Relaxed point defects in MgPoV2O8Cs4Rb2 (P-3m1)

Each is one defect in a periodic cell, named by the atoms that it adds and removes. Nearby atoms may have rearranged, and its site needn't be the most stable one. Unless it was free, the lattice is the bulk crystal's, which may come from another functional.

N in place of one O atom (Cs12Mg3NO23Po3Rb6V6, charge -1), loosely relaxed in r2SCAN:
54
Lattice="8.9324 5.1571 0 0 10.3143 0 0 0 15.3732" pbc="T T T"
Mg 0.001 0.034 0.038
Mg 2.948 5.139 0.039
Mg 5.985 10.296 0.038
O 1.465 4.285 1.195
O 4.541 4.258 1.218
O 8.931 6.902 1.193
O 2.98 6.957 1.217
O 1.559 9.407 1.219
O 4.394 9.417 1.216
O 7.47 9.438 1.193
O 5.95 12.114 1.219
O 7.375 14.568 1.216
Cs 2.96 1.727 1.665
Cs 0 6.859 1.663
Cs 5.969 6.883 1.66
V 0.002 3.436 1.783
V 2.98 8.593 1.785
V 5.957 13.751 1.785
O 5.958 3.44 3.5
O 2.98 8.594 3.5
N 8.929 8.593 3.474
Cs 0.001 0.126 3.63
Cs 2.87 5.091 3.63
Cs 6.07 10.245 3.636
Rb 0.004 3.435 6.328
Rb 2.981 8.595 6.28
Rb 5.957 13.749 6.28
Po 2.994 5.165 7.705
Po 0.001 10.296 7.705
Po 5.939 10.321 7.705
Rb 2.972 1.722 9.069
Rb 5.957 6.879 9.068
Rb 8.931 12.027 9.069
Cs 2.965 5.151 11.748
Cs 8.93 5.165 11.748
Cs 5.958 10.312 11.748
O 5.918 6.856 11.854
O 3.009 12.014 11.855
O 8.93 12.067 11.855
V 5.934 6.864 13.573
V 2.994 12.022 13.574
V 8.931 12.054 13.573
Cs 2.979 8.594 13.757
Cs 5.957 13.75 13.757
Cs 0.003 3.437 13.858
O 2.995 3.349 14.125
O 4.519 6.044 14.146
O 7.358 6.047 14.121
O 1.419 6.075 14.123
O 0.002 8.533 14.145
O 5.941 8.506 14.123
O 1.573 11.201 14.124
O 4.412 11.205 14.145
O 7.512 11.229 14.125

N in place of one O atom (Cs12Mg3NO23Po3Rb6V6, charge +1), loosely relaxed in r2SCAN:
54
Lattice="8.9324 5.1571 0 0 10.3143 0 0 0 15.3732" pbc="T T T"
Mg 2.972 5.157 0.028
Mg 5.938 10.317 0.011
Mg 8.924 15.463 0.017
O 1.44 4.275 1.239
O 4.524 4.259 1.237
O 7.365 4.256 1.224
O 8.922 6.917 1.205
O 2.967 6.951 1.233
O 1.545 9.41 1.238
O 4.386 9.417 1.224
O 7.471 9.433 1.192
O 5.939 12.11 1.235
Cs 5.933 6.869 1.656
V 8.913 8.591 1.732
Cs 2.972 12.028 1.675
Cs 8.921 12.043 1.673
V 5.946 3.438 1.789
V 2.97 8.592 1.789
O 5.954 3.447 3.506
O 2.984 8.592 3.506
N 8.866 8.58 3.472
Cs 2.943 5.145 3.633
Cs 8.906 5.194 3.626
Cs 5.972 10.281 3.633
Rb 2.964 8.606 6.245
Rb 5.946 13.746 6.246
Rb 8.914 8.596 6.319
Po 2.983 5.165 7.698
Po 5.936 10.32 7.708
Po 8.921 15.453 7.703
Rb 2.967 1.724 9.148
Rb 0.005 6.865 9.147
Rb 5.95 6.867 9.144
Cs 2.97 5.154 11.773
Cs 5.937 10.315 11.766
Cs 8.923 15.462 11.772
O 2.966 1.736 11.889
O 0.013 6.867 11.889
O 5.934 6.86 11.884
V 2.966 1.72 13.607
V 5.94 6.87 13.602
V 8.926 12.031 13.608
Cs 8.924 8.59 13.715
Cs 5.948 3.436 13.757
Cs 2.973 8.59 13.757
O 5.946 8.515 14.146
O 7.499 11.212 14.149
O 2.967 3.358 14.173
O 4.521 6.049 14.163
O 1.409 6.051 14.172
O 7.365 6.054 14.152
O 1.548 11.205 14.155
O 4.39 11.211 14.154
O 8.926 13.675 14.158
